Relaxed structures: Y0.5Bi0.5ScO3/PbSnO3 on PbSnO3(001)

Each layer is strained to the substrate's lattice, and an alloy is one ordered cell. In a superlattice, the layers' middles were held while the interfaces relaxed.

Bulk Y0.5Bi0.5ScO3, strained in its (001) plane, started from a⁻a⁻c⁻ tilts (Y0.5Bi0.5ScO3), relaxed in r2SCAN:
{"group": "P2/c", "cell": {"a": 5.759, "b": 5.759, "c": 7.869, "beta": 90.36}, "sites": [["Bi", "2f", 0.5, 0.0135, 0.75], ["O", "2e", 0, 0.1052, 0.75], ["O", "2f", 0.5, 0.4073, 0.75], ["O", "4g", 0.1806, 0.3208, 0.0444], ["O", "4g", 0.3096, 0.1891, 0.4584], ["Sc", "2a", 0, 0, 0], ["Sc", "2b", 0.5, 0.5, 0], ["Y", "2e", 0, 0.4877, 0.75]]}

A superlattice of the two layers (6 Bi, 72 O, 11 Pb, 13 Sc, 11 Sn and 7 Y atoms), relaxed in r2SCAN:
120
Lattice="5.759 0 0 0 5.759 0 0 0 47.7624" pbc="T T T"
Sc 2.913 2.94 0.02
O 3.988 1.073 0.196
O 4.707 3.959 0.211
O 0.346 5.705 2.012
Pb 2.912 0.148 2.057
O 2.57 2.754 2.051
Pb 5.728 2.932 2.106
O 4.211 1.315 3.796
O 4.469 4.179 3.792
Sn 0.006 0.009 4.072
Sn 2.879 2.897 4.071
O 1.36 1.509 4.384
O 1.521 4.395 4.372
Pb 2.825 0.117 6.1
O 3.249 2.814 6.097
Pb 0.048 2.996 6.098
O 5.389 5.685 6.101
O 1.3 1.577 7.831
O 1.579 4.456 7.831
Sn 0 0 8.125
Sn 2.88 2.88 8.125
O 4.18 1.303 8.418
O 4.459 4.182 8.418
O 0.37 0.029 10.156
Pb 5.709 2.81 10.156
O 2.51 2.909 10.156
Pb 2.929 5.69 10.156
O 4.18 1.303 11.894
O 4.459 4.182 11.894
Sn 0 0 12.187
Sn 2.88 2.88 12.187
O 1.3 1.577 12.48
O 1.579 4.456 12.48
Pb 2.83 0.069 14.218
Pb 0.05 2.949 14.218
O 3.249 2.85 14.218
O 5.389 5.73 14.218
O 1.33 1.55 15.945
O 1.555 4.427 15.936
Sn 2.875 2.886 16.252
Sn 0.011 5.758 16.257
O 4.458 4.187 16.543
O 4.208 1.329 16.554
Pb 5.68 2.815 18.231
O 0.404 0.017 18.298
O 2.491 2.893 18.297
Pb 2.944 5.736 18.304
O 4.532 4.145 19.931
O 4.157 1.275 19.969
Sn 0.005 0.002 20.332
Sn 2.91 2.925 20.31
O 1.366 1.536 20.743
O 1.749 4.607 20.748
O 3.342 2.629 22.275
Pb 0.062 3 22.346
O 5.106 5.714 22.271
Y 2.84 0.351 22.418
O 1.243 1.655 23.857
O 1.876 4.721 23.883
Sc 2.858 2.899 24.289
Sc 0.047 5.755 24.297
O 3.954 1.071 24.635
O 4.622 4.029 24.793
Bi 5.686 2.692 26.245
O 2.2 3.228 26.248
Y 2.911 5.481 26.195
O 0.722 0.159 26.255
O 3.935 1.081 27.711
O 4.634 4.008 27.704
Sc 0.002 0.004 28.202
Sc 2.881 2.89 28.201
O 1.139 1.749 28.704
O 1.827 4.686 28.669
Y 2.851 0.297 30.168
O 3.56 2.546 30.157
Bi 0.076 3.085 30.155
O 5.028 5.582 30.159
O 1.135 1.748 31.618
O 1.834 4.693 31.676
Sc 0 0 32.12
Sc 2.88 2.88 32.12
O 3.925 1.066 32.564
O 4.624 4.011 32.622
O 0.724 0.181 34.075
Bi 5.687 2.677 34.075
O 2.199 3.21 34.075
Y 2.9 5.462 34.075
O 4.624 4.011 35.528
O 3.925 1.066 35.586
Sc 0 0 36.03
Sc 2.88 2.88 36.03
O 1.135 1.748 36.533
O 1.834 4.693 36.475
Y 2.859 0.297 37.986
O 3.56 2.549 37.986
Bi 0.072 3.082 37.986
O 5.035 5.578 37.986
O 1.142 1.746 39.43
O 1.832 4.69 39.484
Sc 0.007 0.008 39.933
Sc 2.875 2.885 39.937
O 3.935 1.079 40.396
O 4.621 4.022 40.447
O 0.739 0.181 41.878
Bi 5.672 2.694 41.894
O 2.193 3.219 41.885
Y 2.918 5.469 41.906
O 4.633 4.022 43.347
O 3.94 1.072 43.43
Sc 0.041 0.015 43.812
Sc 2.852 2.895 43.841
O 1.858 4.717 44.259
O 1.184 1.716 44.365
Y 2.833 0.356 45.755
O 3.505 2.597 45.793
O 5.073 5.559 45.779
Bi 0.006 3.103 45.862
O 1.18 1.635 47.287
O 1.688 4.615 47.269
Sn 5.727 0.004 47.74
